Relaxed structures from a DFT study of N at the coincidence interface of Ru(0001) with O-terminated α-quartz SiO2(0001)

They can include metastable forms and reference structures, such as a clean host or a free molecule. Learned potentials proposed many of the starting structures, and made any amorphous part.

A periodic cell (NO48Ru91Si20), relaxed in r2SCAN with the first 25 atoms held:
160
Lattice="9.4652 2.342 0 -6.7608 7.0261 0 0.3336 -0.0335 25.4261" pbc="T T T"
Si 2.09 1.326 21.896
Si 6.592 3.058 21.914
Si 3.557 6.033 21.892
Si -1.089 5.077 21.99
O 6.552 4.449 22.728
O 3.452 4.636 22.679
O 1.813 2.608 22.83
O -4.709 7.048 22.891
O 6.249 1.89 23.028
O -1.665 6.231 23.013
O 3.222 7.204 22.991
O -0.812 3.856 23.058
Ru -3.401 7.061 24.588
Ru -0.599 7.055 24.646
Ru 7.449 2.318 24.739
Ru -0.624 2.4 24.715
Ru 2.076 2.408 24.726
Ru 4.856 2.367 24.683
Ru -1.95 4.682 24.677
Ru 0.694 4.678 24.705
Ru 3.458 4.68 24.659
Ru 6.185 4.686 24.655
Ru 2.101 7.044 24.679
Ru -5.979 7.071 24.673
Ru 4.692 7.06 24.674
Ru 1.764 0.836 1.281
Ru -2.317 3.182 1.3
Ru 0.403 3.178 1.322
Ru 3.117 3.182 1.304
Ru 5.809 3.205 1.315
Ru 8.525 3.179 1.296
Ru -3.66 5.542 1.264
Ru -0.96 5.545 1.284
Ru 1.754 5.521 1.276
Ru 4.463 5.527 1.278
Ru -2.3 7.861 1.276
Ru 0.401 7.867 1.325
Ru 3.089 7.875 1.308
Ru -0.951 2.41 3.439
Ru 1.765 2.411 3.435
Ru 4.457 2.41 3.425
Ru 7.172 2.418 3.441
Ru -2.312 4.759 3.414
Ru 0.411 4.759 3.421
Ru 3.108 4.756 3.432
Ru 5.802 4.763 3.427
Ru -6.354 7.104 3.443
Ru -3.647 7.096 3.43
Ru -0.951 7.097 3.431
Ru 1.755 7.088 3.428
Ru 4.463 7.094 3.42
Ru 1.764 0.856 5.566
Ru -2.301 3.202 5.557
Ru 0.407 3.201 5.575
Ru 3.115 3.202 5.567
Ru 5.816 3.2 5.576
Ru 8.522 3.196 5.568
Ru -3.65 5.54 5.571
Ru -0.946 5.542 5.562
Ru 1.759 5.539 5.57
Ru 4.463 5.541 5.563
Ru -2.294 7.882 5.568
Ru 0.406 7.879 5.567
Ru 3.112 7.878 5.581
Ru 0.414 0.08 7.703
Ru -0.949 2.422 7.681
Ru 1.764 2.429 7.692
Ru 4.476 2.425 7.688
Ru 7.171 2.423 7.705
Ru -2.288 4.769 7.703
Ru 0.398 4.769 7.704
Ru 3.122 4.768 7.713
Ru 5.814 4.76 7.706
Ru -3.632 7.098 7.7
Ru -0.947 7.112 7.717
Ru 1.761 7.112 7.708
Ru 4.465 7.099 7.682
Ru 1.801 0.852 9.791
Ru -2.3 3.203 9.818
Ru 0.386 3.196 9.805
Ru 3.153 3.224 9.831
Ru 8.528 3.217 9.821
Ru -3.641 5.544 9.848
Ru 1.783 5.543 9.828
Ru 3.137 7.878 9.829
Ru 5.827 3.186 9.864
Ru 4.461 5.534 9.854
Ru -0.954 5.578 9.867
Ru -2.28 7.891 9.853
Ru 0.4 7.881 9.851
Ru 1.766 2.487 11.831
Ru 0.438 4.727 11.812
Ru 1.747 7.113 11.847
Ru 0.355 0.038 11.866
Ru -0.942 2.444 11.871
Ru 4.508 2.51 11.93
Ru 7.283 2.451 11.899
Ru -2.322 4.682 11.905
Ru 5.853 4.819 11.895
Ru -3.522 7.04 11.926
Ru 4.468 7.134 11.881
Ru 3.048 4.742 11.957
Ru -0.84 7.095 12.05
N 1.814 0.882 12.802
O -2.147 8.005 13.454
O 8.711 2.216 13.593
O -3.029 3.528 13.589
O 1.498 4.564 13.582
O 0.507 6.955 13.648
O 3.816 3.32 13.716
O -0.756 2.435 13.824
O 4.533 7.606 13.834
Si 1.016 5.738 14.619
Si -0.431 1.091 14.653
Si 4.394 2.137 14.655
Si -3.854 4.422 14.682
O 1.064 1.25 15.223
O 5.801 2.644 15.222
O -2.742 5.301 15.482
O 2.242 6.295 15.499
O -0.121 5.144 15.586
O 4.849 5.843 15.774
O 3.524 1.562 15.875
O 8.227 3.045 15.993
Si -1.474 4.978 16.441
Si 2.042 1.275 16.478
Si 6.776 2.608 16.499
Si 3.427 5.922 16.528
O -1.584 3.481 17.044
O 3.15 4.461 17.135
O -0.021 8.14 17.092
O -4.768 6.894 17.246
O 1.629 2.421 17.547
O 6.394 3.675 17.647
O -1.446 6.011 17.684
O 3.452 6.996 17.729
Si -2.252 2.604 18.233
Si 2.304 3.694 18.268
Si -0.775 7.348 18.279
Si -5.501 6.029 18.393
O 4.804 1.211 18.909
O 1.181 4.653 18.927
O 6.108 5.823 19.003
O 2.658 9.094 19.018
O -1.104 2.121 19.267
O 0.328 7.049 19.418
O 3.282 3.267 19.463
O -4.389 5.796 19.55
Si -0.417 0.898 20.072
Si 4.305 2.199 20.077
Si 1.142 5.816 20.055
Si -3.569 4.555 20.177
O 2.619 6.202 20.57
O 0.973 1.358 20.735
O 5.534 3.016 20.707
O -2.111 4.939 20.764
O 3.557 1.341 21.217
O 8.048 2.75 21.25
O 0.364 5.372 21.393
O 5.061 6.296 21.397

A periodic cell (NO48Ru91Si20), relaxed in r2SCAN with the first 25 atoms held:
160
Lattice="9.4652 2.342 0 -6.7608 7.0261 0 0.3336 -0.0335 25.4261" pbc="T T T"
Si 2.09 1.326 21.896
Si 6.592 3.058 21.914
Si 3.557 6.033 21.892
Si -1.089 5.077 21.99
O 6.552 4.449 22.728
O 3.452 4.636 22.679
O 1.813 2.608 22.83
O -4.709 7.048 22.891
O 6.249 1.89 23.028
O -1.665 6.231 23.013
O 3.222 7.204 22.991
O -0.812 3.856 23.058
Ru -3.401 7.061 24.588
Ru -0.599 7.055 24.646
Ru 7.449 2.318 24.739
Ru -0.624 2.4 24.715
Ru 2.076 2.408 24.726
Ru 4.856 2.367 24.683
Ru -1.95 4.682 24.677
Ru 0.694 4.678 24.705
Ru 3.458 4.68 24.659
Ru 6.185 4.686 24.655
Ru 2.101 7.044 24.679
Ru -5.979 7.071 24.673
Ru 4.692 7.06 24.674
Ru 1.761 0.83 1.289
Ru -2.319 3.175 1.302
Ru 0.399 3.172 1.325
Ru 3.114 3.176 1.304
Ru 5.804 3.197 1.316
Ru 8.521 3.171 1.296
Ru -3.663 5.534 1.264
Ru -0.963 5.537 1.279
Ru 1.75 5.514 1.278
Ru 4.46 5.521 1.279
Ru -2.301 7.854 1.279
Ru 0.397 7.858 1.328
Ru 3.085 7.868 1.31
Ru -0.96 2.393 3.442
Ru 1.759 2.395 3.432
Ru 4.45 2.393 3.431
Ru 7.162 2.402 3.444
Ru -2.319 4.741 3.426
Ru 0.402 4.743 3.433
Ru 3.102 4.737 3.437
Ru 5.794 4.747 3.432
Ru -6.362 7.086 3.435
Ru -3.655 7.079 3.424
Ru -0.959 7.081 3.438
Ru 1.747 7.069 3.431
Ru 4.458 7.075 3.424
Ru 1.754 0.828 5.571
Ru -2.314 3.171 5.575
Ru 0.399 3.171 5.58
Ru 3.106 3.173 5.574
Ru 5.798 3.168 5.585
Ru 8.511 3.165 5.564
Ru -3.665 5.515 5.572
Ru -0.958 5.512 5.562
Ru 1.75 5.509 5.58
Ru 4.452 5.513 5.576
Ru -2.308 7.856 5.577
Ru 0.394 7.851 5.576
Ru 3.102 7.853 5.577
Ru -0.957 2.383 7.68
Ru 1.749 2.383 7.706
Ru 4.453 2.373 7.736
Ru 7.149 2.382 7.709
Ru -2.308 4.726 7.706
Ru 0.394 4.724 7.705
Ru 3.105 4.727 7.729
Ru 5.798 4.713 7.718
Ru -6.352 7.076 7.7
Ru -3.656 7.073 7.696
Ru -0.964 7.08 7.712
Ru 1.742 7.067 7.687
Ru 4.457 7.06 7.711
Ru -2.317 3.134 9.819
Ru 0.374 3.146 9.826
Ru 8.507 3.156 9.805
Ru -3.666 5.524 9.849
Ru -0.967 5.52 9.813
Ru 1.76 5.5 9.847
Ru 3.105 7.834 9.795
Ru 1.785 0.812 9.851
Ru 5.792 3.128 9.885
Ru 3.12 3.182 9.864
Ru 4.439 5.485 9.865
Ru -2.316 7.814 9.918
Ru 0.376 7.831 9.85
Ru -6.407 7.033 11.806
Ru 1.735 7.092 11.841
Ru -0.941 2.344 11.86
Ru 1.729 2.387 11.854
Ru 7.241 2.396 11.89
Ru -2.39 4.606 11.881
Ru 0.447 4.654 11.883
Ru 5.814 4.747 11.905
Ru 4.421 7.121 11.86
Ru 4.436 2.469 11.962
Ru 3.023 4.711 11.985
Ru -3.76 6.984 12.044
Ru -0.887 7.073 12.065
N -1.02 5.347 12.926
O -2.298 7.993 13.453
O 9.007 2.18 13.609
O -3.124 3.523 13.598
O 1.617 4.669 13.625
O -4.558 5.696 13.711
O 0.622 7.123 13.659
O -0.778 2.398 13.819
O 3.906 3.362 13.765
Si -0.281 1.093 14.623
Si -3.736 4.616 14.634
Si 1.091 5.874 14.619
Si 4.47 2.145 14.669
O 1.252 1.358 15.086
O 5.954 2.542 15.142
O -2.578 5.383 15.46
O 2.298 6.476 15.492
O 0.032 5.238 15.649
O 4.852 6.138 15.707
O 3.647 1.629 15.949
O 8.393 3.026 15.974
Si 2.119 1.372 16.444
Si 6.909 2.628 16.446
Si -1.347 5.053 16.454
Si 3.467 6.072 16.515
O -1.476 3.557 17.053
O 3.232 4.585 17.089
O -4.78 7.004 17.23
O 0.088 8.21 17.15
O 1.667 2.551 17.456
O 6.469 3.769 17.504
O -1.381 6.087 17.692
O 3.479 7.081 17.763
Si -2.212 2.67 18.192
Si 2.358 3.806 18.203
Si -0.73 7.427 18.299
Si -5.474 6.122 18.395
O 4.823 1.286 18.88
O 1.223 4.756 18.858
O 6.123 5.88 18.941
O 2.671 9.158 19.013
O -1.122 2.157 19.275
O 3.297 3.33 19.414
O -4.352 5.863 19.54
O 0.319 7.113 19.485
Si -0.427 0.939 20.078
Si 4.295 2.25 20.055
Si -3.569 4.582 20.149
Si 1.14 5.852 20.052
O 2.609 6.226 20.586
O 0.959 1.389 20.749
O 5.525 3.045 20.713
O -2.12 4.941 20.77
O 3.539 1.374 21.178
O 8.043 2.758 21.243
O 5.047 6.295 21.348
O 0.36 5.335 21.364

A periodic cell (NO48Ru91Si20), relaxed in r2SCAN with the first 25 atoms held:
160
Lattice="9.4652 2.342 0 -6.7608 7.0261 0 0.3336 -0.0335 25.4261" pbc="T T T"
Si 2.09 1.326 21.896
Si 6.592 3.058 21.914
Si 3.557 6.033 21.892
Si -1.089 5.077 21.99
O 6.552 4.449 22.728
O 3.452 4.636 22.679
O 1.813 2.608 22.83
O -4.709 7.048 22.891
O 6.249 1.89 23.028
O -1.665 6.231 23.013
O 3.222 7.204 22.991
O -0.812 3.856 23.058
Ru -3.401 7.061 24.588
Ru -0.599 7.055 24.646
Ru 7.449 2.318 24.739
Ru -0.624 2.4 24.715
Ru 2.076 2.408 24.726
Ru 4.856 2.367 24.683
Ru -1.95 4.682 24.677
Ru 0.694 4.678 24.705
Ru 3.458 4.68 24.659
Ru 6.185 4.686 24.655
Ru 2.101 7.044 24.679
Ru -5.979 7.071 24.673
Ru 4.692 7.06 24.674
Ru 1.765 0.83 1.288
Ru -2.318 3.177 1.302
Ru 0.402 3.176 1.324
Ru 3.117 3.18 1.304
Ru 5.808 3.202 1.317
Ru 8.523 3.176 1.295
Ru -3.661 5.536 1.263
Ru -0.96 5.541 1.285
Ru 1.753 5.519 1.279
Ru 4.462 5.525 1.276
Ru -2.3 7.857 1.274
Ru 0.4 7.863 1.327
Ru 3.088 7.869 1.309
Ru -0.953 2.401 3.443
Ru 1.765 2.401 3.427
Ru 4.455 2.4 3.423
Ru 7.172 2.413 3.441
Ru -2.314 4.749 3.413
Ru 3.108 4.746 3.444
Ru 0.411 4.75 3.424
Ru 5.8 4.754 3.44
Ru -6.355 7.093 3.434
Ru -3.65 7.085 3.427
Ru -0.952 7.087 3.431
Ru 1.754 7.079 3.428
Ru 4.463 7.087 3.434
Ru 1.763 0.837 5.573
Ru -2.298 3.187 5.57
Ru 0.409 3.184 5.571
Ru 3.11 3.183 5.575
Ru 5.814 3.184 5.586
Ru 8.524 3.184 5.565
Ru -3.653 5.529 5.575
Ru -0.947 5.525 5.567
Ru 1.755 5.523 5.581
Ru 4.461 5.531 5.564
Ru -2.299 7.862 5.561
Ru 0.403 7.869 5.561
Ru 3.113 7.868 5.588
Ru -0.946 2.405 7.71
Ru 1.758 2.389 7.702
Ru 4.468 2.393 7.679
Ru 7.164 2.406 7.7
Ru -2.293 4.746 7.689
Ru 0.394 4.738 7.713
Ru 3.115 4.748 7.707
Ru 5.82 4.739 7.699
Ru -6.338 7.087 7.716
Ru -3.644 7.078 7.723
Ru -0.95 7.082 7.709
Ru 1.752 7.092 7.683
Ru 4.476 7.085 7.725
Ru 0.402 3.146 9.833
Ru -2.298 3.179 9.837
Ru 3.111 3.179 9.81
Ru 8.521 3.184 9.822
Ru 1.755 5.516 9.814
Ru 4.459 5.504 9.821
Ru -2.295 7.83 9.839
Ru 3.111 7.834 9.822
Ru 0.38 7.861 9.827
Ru 1.802 0.807 9.882
Ru 5.824 3.153 9.852
Ru -3.643 5.53 9.889
Ru -0.957 5.55 9.867
Ru 4.404 2.378 11.808
Ru 0.441 4.68 11.824
Ru -6.413 7.025 11.826
Ru 1.658 7.078 11.826
Ru -0.943 2.387 11.887
Ru 1.803 2.412 11.871
Ru 7.245 2.409 11.891
Ru -2.276 4.665 11.898
Ru 2.994 4.695 11.91
Ru 5.871 4.681 11.905
Ru 4.436 7.154 11.937
Ru -3.633 6.975 12.15
Ru -0.904 7.068 12.103
N 4.451 5.459 12.857
O 3.558 2.701 13.626
O 1.435 4.491 13.637
O 0.511 6.924 13.621
O 2.094 9.154 13.579
O -4.567 5.877 13.742
O -2.197 7.38 13.709
O -0.919 2.33 13.831
O -2.566 4.234 13.774
Si -0.415 1.025 14.628
Si 4.37 1.729 14.633
Si 0.96 5.701 14.628
Si -3.683 4.886 14.734
O 1.098 1.291 15.128
O 5.761 2.435 15.09
O 4.797 6.187 15.504
O 2.18 6.295 15.489
O -0.216 5.202 15.597
O 8.216 2.938 15.937
O -2.834 5.579 15.926
O 3.545 1.436 15.979
Si 6.728 2.54 16.394
Si 3.474 6.027 16.412
Si 2.003 1.36 16.459
Si -1.465 5.032 16.598
O -1.602 3.482 17.044
O 3.349 4.552 17.058
O -0.046 8.117 17.096
O -4.954 7.071 17.334
O 1.638 2.637 17.38
O 6.339 3.683 17.474
O 3.481 7.049 17.651
O -1.261 5.927 17.92
Si 2.408 3.824 18.157
Si 7.188 4.88 18.177
Si -5.513 6.035 18.416
Si -0.722 7.374 18.358
O 1.299 4.806 18.817
O 4.815 1.215 18.921
O 6.114 5.727 19.025
O -1.124 1.985 19.172
O 2.646 8.962 19.156
O 3.304 3.286 19.376
O -4.322 5.755 19.478
O 0.388 7.171 19.511
Si 1.165 5.863 20.04
Si -0.42 0.853 20.089
Si 4.3 2.23 20.055
Si -3.555 4.508 20.158
O 2.634 6.215 20.581
O 0.967 1.365 20.731
O 5.538 3.03 20.7
O -2.115 4.903 20.773
O 3.545 1.383 21.2
O 8.058 2.765 21.293
O 0.354 5.329 21.331
O 5.057 6.3 21.39

A periodic cell (NO48Ru91Si20), relaxed in r2SCAN with the first 25 atoms held:
160
Lattice="9.4652 2.342 0 -6.7608 7.0261 0 0.3336 -0.0335 25.4261" pbc="T T T"
Si 2.09 1.326 21.896
Si 6.592 3.058 21.914
Si 3.557 6.033 21.892
Si -1.089 5.077 21.99
O 6.552 4.449 22.728
O 3.452 4.636 22.679
O 1.813 2.608 22.83
O -4.709 7.048 22.891
O 6.249 1.89 23.028
O -1.665 6.231 23.013
O 3.222 7.204 22.991
O -0.812 3.856 23.058
Ru -3.401 7.061 24.588
Ru -0.599 7.055 24.646
Ru 7.449 2.318 24.739
Ru -0.624 2.4 24.715
Ru 2.076 2.408 24.726
Ru 4.856 2.367 24.683
Ru -1.95 4.682 24.677
Ru 0.694 4.678 24.705
Ru 3.458 4.68 24.659
Ru 6.185 4.686 24.655
Ru 2.101 7.044 24.679
Ru -5.979 7.071 24.673
Ru 4.692 7.06 24.674
Ru 1.768 0.831 1.288
Ru -2.314 3.176 1.301
Ru 0.405 3.175 1.324
Ru 3.12 3.178 1.304
Ru 5.811 3.201 1.317
Ru 8.527 3.175 1.296
Ru -3.658 5.536 1.263
Ru -0.956 5.539 1.286
Ru 1.756 5.518 1.276
Ru 4.465 5.524 1.277
Ru -2.296 7.857 1.277
Ru 0.403 7.861 1.327
Ru 3.092 7.869 1.306
Ru -0.944 2.399 3.447
Ru 1.771 2.399 3.43
Ru 4.463 2.4 3.429
Ru 7.179 2.41 3.443
Ru -2.305 4.747 3.416
Ru 3.117 4.744 3.439
Ru 0.418 4.75 3.425
Ru 5.808 4.754 3.433
Ru -6.349 7.091 3.437
Ru -3.641 7.085 3.427
Ru -0.943 7.087 3.431
Ru 1.763 7.078 3.434
Ru 4.47 7.083 3.428
Ru 1.776 0.834 5.576
Ru -2.288 3.182 5.57
Ru 0.42 3.185 5.573
Ru 3.127 3.183 5.567
Ru 5.825 3.183 5.583
Ru 8.536 3.178 5.571
Ru -3.641 5.524 5.568
Ru -0.932 5.523 5.57
Ru 1.775 5.524 5.573
Ru 4.472 5.528 5.573
Ru -2.284 7.864 5.56
Ru 0.419 7.861 5.567
Ru 3.123 7.86 5.582
Ru -0.925 2.4 7.703
Ru 1.772 2.39 7.687
Ru 4.496 2.392 7.698
Ru 7.185 2.4 7.699
Ru -2.266 4.74 7.69
Ru 0.421 4.743 7.705
Ru 3.133 4.743 7.723
Ru 5.835 4.735 7.703
Ru -6.324 7.086 7.709
Ru -3.625 7.088 7.699
Ru -0.932 7.081 7.704
Ru 1.774 7.085 7.722
Ru 4.488 7.076 7.723
Ru -2.267 3.172 9.815
Ru 0.43 3.165 9.82
Ru 3.147 3.164 9.803
Ru 8.543 3.182 9.819
Ru -3.603 5.544 9.824
Ru 1.795 5.519 9.847
Ru 0.399 7.857 9.846
Ru 3.136 7.851 9.829
Ru 1.828 0.821 9.86
Ru 5.835 3.162 9.874
Ru 4.484 5.508 9.854
Ru -0.92 5.551 9.864
Ru -2.269 7.85 9.869
Ru 0.389 0.063 11.821
Ru 1.779 2.406 11.847
Ru 0.453 4.673 11.842
Ru -0.908 2.395 11.874
Ru 7.278 2.418 11.884
Ru 4.467 2.464 11.903
Ru 3.151 4.619 11.948
Ru -2.287 4.657 11.851
Ru 5.909 4.779 11.89
Ru 1.684 7.112 11.948
Ru 4.545 7.17 11.909
Ru -3.677 7.001 12.034
Ru -0.827 7.033 12.031
N 3.149 6.261 12.839
O -2.23 7.937 13.382
O -3.059 3.725 13.562
O 2.122 9.156 13.576
O 3.656 3.21 13.709
O 1.088 4.425 13.704
O -4.464 5.905 13.733
O 0.347 6.94 13.737
O -0.936 2.328 13.831
Si -0.42 1.029 14.629
Si 4.366 2.071 14.616
Si -3.755 4.737 14.637
Si 0.873 5.703 14.681
O 1.096 1.313 15.115
O 5.792 2.594 15.14
O 2.155 6.3 15.455
O -2.655 5.423 15.59
O 4.74 6.188 15.565
O 3.545 1.498 15.864
O -0.089 5.182 15.851
O 8.249 2.92 15.962
Si 2.028 1.327 16.424
Si 6.763 2.542 16.439
Si 3.394 6.027 16.431
Si -1.477 4.988 16.604
O -1.644 3.458 17.081
O 3.274 4.541 17.056
O -0.1 8.082 17.053
O -4.858 6.976 17.232
O 1.667 2.538 17.434
O 6.387 3.63 17.577
O 3.406 7.047 17.676
O -1.493 5.968 17.886
Si 2.374 3.789 18.175
Si 7.17 4.885 18.243
Si -0.795 7.356 18.322
Si -5.519 6.048 18.374
O 1.248 4.751 18.833
O 4.8 1.258 18.908
O 6.067 5.746 19.034
O 2.649 9.068 19.055
O -1.136 2.071 19.265
O 3.3 3.32 19.401
O 0.343 7.112 19.442
O -4.366 5.771 19.481
Si 1.15 5.845 20.029
Si -0.424 0.879 20.092
Si 4.294 2.251 20.063
Si -3.573 4.537 20.163
O 2.619 6.215 20.576
O 0.966 1.358 20.739
O 5.534 3.044 20.705
O -2.124 4.922 20.769
O 3.544 1.385 21.195
O 8.05 2.734 21.274
O 0.351 5.34 21.337
O 5.054 6.32 21.4

A periodic cell (NO48Ru91Si20), relaxed in r2SCAN with the first 25 atoms held:
160
Lattice="9.4652 2.342 0 -6.7608 7.0261 0 0.3336 -0.0335 25.4261" pbc="T T T"
Si 2.09 1.326 21.896
Si 6.592 3.058 21.914
Si 3.557 6.033 21.892
Si -1.089 5.077 21.99
O 6.552 4.449 22.728
O 3.452 4.636 22.679
O 1.813 2.608 22.83
O -4.709 7.048 22.891
O 6.249 1.89 23.028
O -1.665 6.231 23.013
O 3.222 7.204 22.991
O -0.812 3.856 23.058
Ru -3.401 7.061 24.588
Ru -0.599 7.055 24.646
Ru 7.449 2.318 24.739
Ru -0.624 2.4 24.715
Ru 2.076 2.408 24.726
Ru 4.856 2.367 24.683
Ru -1.95 4.682 24.677
Ru 0.694 4.678 24.705
Ru 3.458 4.68 24.659
Ru 6.185 4.686 24.655
Ru 2.101 7.044 24.679
Ru -5.979 7.071 24.673
Ru 4.692 7.06 24.674
Ru 1.756 0.828 1.29
Ru -2.326 3.173 1.3
Ru 0.395 3.171 1.324
Ru 3.109 3.175 1.305
Ru 5.798 3.197 1.314
Ru 8.515 3.172 1.296
Ru -3.667 5.533 1.261
Ru -0.969 5.535 1.284
Ru 1.745 5.515 1.279
Ru 4.456 5.521 1.28
Ru -2.308 7.853 1.277
Ru 0.393 7.859 1.329
Ru 3.08 7.866 1.31
Ru -0.972 2.392 3.442
Ru 1.749 2.392 3.433
Ru 4.438 2.389 3.434
Ru 7.149 2.401 3.446
Ru -2.332 4.739 3.423
Ru 0.391 4.742 3.425
Ru 3.092 4.735 3.436
Ru 5.783 4.744 3.437
Ru -6.375 7.085 3.435
Ru -3.665 7.078 3.43
Ru -0.971 7.078 3.43
Ru 1.737 7.069 3.434
Ru 4.447 7.077 3.426
Ru 1.737 0.823 5.57
Ru -2.332 3.17 5.568
Ru 0.376 3.171 5.57
Ru 3.087 3.172 5.575
Ru 5.782 3.167 5.581
Ru 8.491 3.164 5.567
Ru -3.677 5.513 5.57
Ru -0.98 5.511 5.569
Ru 1.731 5.507 5.573
Ru 4.436 5.512 5.576
Ru -2.325 7.846 5.582
Ru 3.088 7.849 5.579
Ru 0.374 7.851 5.566
Ru -0.989 2.38 7.689
Ru 1.721 2.378 7.681
Ru 4.431 2.376 7.728
Ru 7.131 2.384 7.705
Ru -2.332 4.721 7.722
Ru 0.369 4.726 7.697
Ru 3.091 4.731 7.714
Ru 5.775 4.718 7.714
Ru -6.39 7.067 7.69
Ru -3.683 7.059 7.718
Ru -0.981 7.063 7.721
Ru 1.724 7.07 7.696
Ru 4.434 7.052 7.712
Ru 1.72 0.819 9.806
Ru -2.35 3.131 9.835
Ru 0.345 3.14 9.809
Ru 3.057 3.163 9.828
Ru 8.463 3.161 9.836
Ru 1.737 5.499 9.818
Ru 0.368 7.846 9.838
Ru 3.086 7.829 9.806
Ru 5.772 3.141 9.862
Ru -3.684 5.5 9.859
Ru -0.989 5.504 9.861
Ru 4.433 5.471 9.889
Ru -2.341 7.816 9.891
Ru 1.705 2.361 11.844
Ru 0.427 4.659 11.807
Ru -6.448 7.013 11.819
Ru 1.714 7.025 11.842
Ru -0.949 2.37 11.893
Ru 4.373 2.43 11.88
Ru 7.15 2.358 11.949
Ru 2.993 4.673 11.925
Ru 4.386 7.095 11.896
Ru -2.332 4.566 11.976
Ru 5.776 4.752 12.026
Ru -0.852 7.044 12.035
Ru -3.812 7.102 11.972
N -2.408 6.265 12.845
O 5.609 1.65 13.471
O -2.996 3.495 13.646
O 4.311 3.768 13.57
O 1.58 4.288 13.589
O 0.672 6.713 13.611
O 2.17 9.13 13.623
O -0.732 2.322 13.845
O 4.544 7.601 13.83
Si -0.237 1.006 14.636
Si 4.857 2.599 14.593
Si 1.083 5.485 14.606
Si -3.855 4.41 14.699
O 1.335 1.218 14.997
O -0.191 4.985 15.435
O 3.772 1.824 15.514
O 5.999 3.219 15.506
O -2.803 5.277 15.581
O 2.205 6.01 15.623
O 4.825 5.794 15.732
O 8.52 2.996 16.052
Si 2.316 1.579 16.221
Si -1.456 4.943 16.417
Si 7.042 2.718 16.622
Si 3.495 6.104 16.581
O 1.89 2.945 16.995
O 0.003 8.197 16.976
O -1.536 3.472 17.085
O -4.497 7.441 17.345
O 3.605 7.55 17.27
O -1.305 6.02 17.604
O 3.403 4.976 17.712
O 6.765 3.593 17.94
Si 2.414 3.831 18.246
Si -5.359 6.389 18.241
Si -0.637 7.354 18.201
Si -2.134 2.7 18.37
O 9.495 2.322 18.876
O 1.166 4.517 19.011
O 6.12 5.89 18.992
O -1.779 8.155 18.983
O 0.545 7.026 19.247
O 3.236 2.988 19.317
O -4.371 5.881 19.432
O -0.991 2.386 19.471
Si 1.167 5.773 20.035
Si -0.407 0.998 20.067
Si 4.337 2.113 20.075
Si -3.592 4.648 20.143
O 2.644 6.134 20.555
O 0.98 1.346 20.766
O 5.465 3.039 20.753
O -2.133 4.996 20.767
O 3.564 1.29 21.225
O 8.011 2.748 21.16
O 0.334 5.455 21.372
O 5.036 6.389 21.365
